Relaxed crystal structures

SrSn2P2 (R-3m), relaxed in r2SCAN+rVV10:
{"group": "R-3m", "cell": {"a": 4.112, "c": 26.363}, "sites": [["Sr", "3a", 0, 0, 0], ["Sn", "6c", 0, 0, 0.2104], ["P", "6c", 0, 0, 0.4069]]}

HgP2 (Pna21), relaxed in r2SCAN+rVV10:
{"group": "Pna2_1", "cell": {"a": 9.833, "b": 5.414, "c": 5.122}, "sites": [["Hg", "4a", 0.1591, 0.1093, 0.261], ["P", "4a", 0.1196, 0.4371, 0.6095], ["P", "4a", 0.9918, 0.269, 0.9149]]}

BaGe2P2 (R-3m), relaxed in r2SCAN:
{"group": "R-3m", "cell": {"a": 3.94, "c": 26.413}, "sites": [["Ba", "3a", 0, 0, 0], ["Ge", "6c", 0, 0, 0.2064], ["P", "6c", 0, 0, 0.4176]]}

AgCd4P11 (F-43m), relaxed in r2SCAN+rVV10:
{"group": "F-43m", "cell": {"a": 11.201}, "sites": [["P", "4a", 0, 0, 0], ["P", "24g", 0.0229, 0.25, 0.25], ["Ag", "4b", 0.5, 0.5, 0.5], ["P", "16e", 0.3655, 0.3655, 0.3655], ["Cd", "16e", 0.8776, 0.8776, 0.8776]]}

TlP (P212121), relaxed in r2SCAN+rVV10:
{"group": "P2_12_12_1", "cell": {"a": 6.168, "b": 5.387, "c": 12.703}, "sites": [["Tl", "4a", 0.3693, 0.916, 0.0458], ["Tl", "4a", 0.109, 0.6496, 0.3394], ["P", "4a", 0.3327, 0.1408, 0.3006], ["P", "4a", 0.3855, 0.4033, 0.1681]]}

NaGe3P3 (Pmc21), relaxed in r2SCAN+rVV10:
{"group": "Pmc2_1", "cell": {"a": 3.618, "b": 8.43, "c": 10.394}, "sites": [["Na", "2b", 0.5, 0.3439, 0.503], ["Ge", "2b", 0.5, 1.004, 0.1627], ["Ge", "2a", 0, 0.1925, 0.9283], ["Ge", "2a", 0, 0.3864, 0.1075], ["P", "2a", 0, 0.9434, 0.0258], ["P", "2b", 0.5, 0.2247, 0.7899], ["P", "2b", 0.5, 0.2749, 0.2252]]}

NaSn3P3 (Pmc21), relaxed in r2SCAN:
{"group": "Pmc2_1", "cell": {"a": 3.905, "b": 8.739, "c": 11.079}, "sites": [["Na", "2a", 0, 0.1456, 0], ["Sn", "2a", 0, 0.1713, 0.2884], ["Sn", "2a", 0, 0.4957, 0.3604], ["Sn", "2b", 0.5, 0.3008, 0.5973], ["P", "2a", 0, 0.2549, 0.7377], ["P", "2b", 0.5, 0.0996, 0.4347], ["P", "2b", 0.5, 0.4339, 1.0041]]}

Ag2CdP8 (P21/c), relaxed in r2SCAN+rVV10:
{"group": "P2_1/c", "cell": {"a": 11.361, "b": 5.105, "c": 7.719, "beta": 107.2}, "sites": [["Cd", "2b", 0.5, 0, 0], ["Ag", "4e", 0.0722, 0.4493, 0.3841], ["P", "4e", 0.1436, 0.7742, 0.6697], ["P", "4e", 0.2148, 0.0932, 0.5389], ["P", "4e", 0.3098, 0.8951, 0.3569], ["P", "4e", 0.3756, 0.2156, 0.2225]]}

Cu2ZnP8 (P21/c), relaxed in r2SCAN:
{"group": "P2_1/c", "cell": {"a": 10.744, "b": 4.894, "c": 7.458, "beta": 106.99}, "sites": [["Zn", "2b", 0.5, 0, 0], ["Cu", "4e", 0.075, 0.4561, 0.4078], ["P", "4e", 0.1265, 0.7825, 0.6816], ["P", "4e", 0.2092, 0.1118, 0.5464], ["P", "4e", 0.3079, 0.8799, 0.3705], ["P", "4e", 0.384, 0.2102, 0.2362]]}

Ag2HgP8 (P21/c), relaxed in r2SCAN+rVV10:
{"group": "P2_1/c", "cell": {"a": 11.671, "b": 5.12, "c": 7.777, "beta": 110.23}, "sites": [["Hg", "2b", 0.5, 0, 0], ["Ag", "4e", 0.0727, 0.4503, 0.3922], ["P", "4e", 0.1422, 0.7688, 0.6857], ["P", "4e", 0.2103, 0.0911, 0.5615], ["P", "4e", 0.3055, 0.9018, 0.3874], ["P", "4e", 0.3704, 0.2111, 0.2495]]}

Cu2CdP8 (P21/c), relaxed in r2SCAN+rVV10:
{"group": "P2_1/c", "cell": {"a": 10.993, "b": 4.913, "c": 7.55, "beta": 105.5}, "sites": [["Cd", "2b", 0.5, 0, 0], ["Cu", "4e", 0.071, 0.4557, 0.4033], ["P", "4e", 0.1217, 0.7835, 0.6785], ["P", "4e", 0.1998, 0.1119, 0.5374], ["P", "4e", 0.2968, 0.8851, 0.3585], ["P", "4e", 0.368, 0.2111, 0.2204]]}

Ag2HgP8 (P21/c), relaxed in r2SCAN:
{"group": "P2_1/c", "cell": {"a": 11.776, "b": 5.144, "c": 7.821, "beta": 110.38}, "sites": [["Hg", "2b", 0.5, 0, 0], ["Ag", "4e", 0.0743, 0.45, 0.3965], ["P", "4e", 0.1422, 0.7681, 0.6895], ["P", "4e", 0.2101, 0.0893, 0.5661], ["P", "4e", 0.304, 0.9038, 0.3908], ["P", "4e", 0.3687, 0.2114, 0.2533]]}

Au2CdP8 (P21/c), relaxed in r2SCAN:
{"group": "P2_1/c", "cell": {"a": 11.167, "b": 5.125, "c": 7.842, "beta": 104.61}, "sites": [["Cd", "2b", 0.5, 0, 0], ["Au", "4e", 0.0637, 0.3754, 0.3863], ["P", "4e", 0.1402, 0.8033, 0.7135], ["P", "4e", 0.215, 0.0966, 0.5637], ["P", "4e", 0.3076, 0.8898, 0.3767], ["P", "4e", 0.3746, 0.2041, 0.2349]]}

Cu4CdZnP16 (P-1), relaxed in r2SCAN+rVV10:
{"group": "P-1", "cell": {"a": 10.832, "b": 4.901, "c": 7.487, "alpha": 89.89, "beta": 106.22, "gamma": 90.43}, "sites": [["Cd", "1d", 0.5, 0, 0], ["Zn", "1h", 0.5, 0.5, 0.5], ["Cu", "2i", 0.0724, 0.4605, 0.4039], ["Cu", "2i", 0.0737, 0.0464, 0.9067], ["P", "2i", 0.1229, 0.7876, 0.6792], ["P", "2i", 0.1252, 0.7216, 0.1786], ["P", "2i", 0.2038, 0.1158, 0.5383], ["P", "2i", 0.2055, 0.3909, 0.0434], ["P", "2i", 0.3047, 0.8851, 0.3662], ["P", "2i", 0.3009, 0.6202, 0.8607], ["P", "2i", 0.3778, 0.2241, 0.2354], ["P", "2i", 0.3758, 0.304, 0.7185]]}

Cu2CdP8 (C2/c), relaxed in r2SCAN+rVV10:
{"group": "C2/c", "cell": {"a": 18.782, "b": 5.206, "c": 8.654, "beta": 107}, "sites": [["Cd", "4e", 0, 0.8821, 0.25], ["Cu", "8f", 0.1433, 0.3548, 0.4312], ["P", "8f", 0.0976, 0.1621, 0.1926], ["P", "8f", 0.0517, 0.5833, 0.4824], ["P", "8f", 0.2211, 0.6563, 0.3841], ["P", "8f", 0.1829, 0.081, 0.6355]]}

Cu2CdP8 (P-1), relaxed in r2SCAN+rVV10:
{"group": "P-1", "cell": {"a": 5.705, "b": 4.931, "c": 7.602, "alpha": 90.27, "beta": 109.11, "gamma": 93.92}, "sites": [["Cd", "1a", 0, 0, 0], ["Cu", "2i", 0.1583, 0.4285, 0.4398], ["P", "2i", 0.2403, 0.7615, 0.7075], ["P", "2i", 0.2721, 0.6813, 0.2305], ["P", "2i", 0.3955, 0.0981, 0.5816], ["P", "2i", 0.4197, 0.3799, 0.0929]]}

Cu2CdP8 (P1), relaxed in r2SCAN+rVV10:
{"group": "P1", "cell": {"a": 5.754, "b": 4.912, "c": 7.606, "alpha": 90.18, "beta": 110.13, "gamma": 93.83}, "sites": [["Cd", "1a", 0.079, 0.985, 0.952], ["Cu", "1a", 0.1688, 0.4205, 0.4403], ["Cu", "1a", 0.8562, 0.5587, 0.5678], ["P", "1a", 0.2654, 0.7447, 0.7086], ["P", "1a", 0.7744, 0.2265, 0.3037], ["P", "1a", 0.2807, 0.6758, 0.2295], ["P", "1a", 0.7459, 0.3086, 0.7801], ["P", "1a", 0.4133, 0.0933, 0.5859], ["P", "1a", 0.6165, 0.8919, 0.4246], ["P", "1a", 0.4431, 0.3771, 0.1017], ["P", "1a", 0.6105, 0.6172, 0.9215]]}
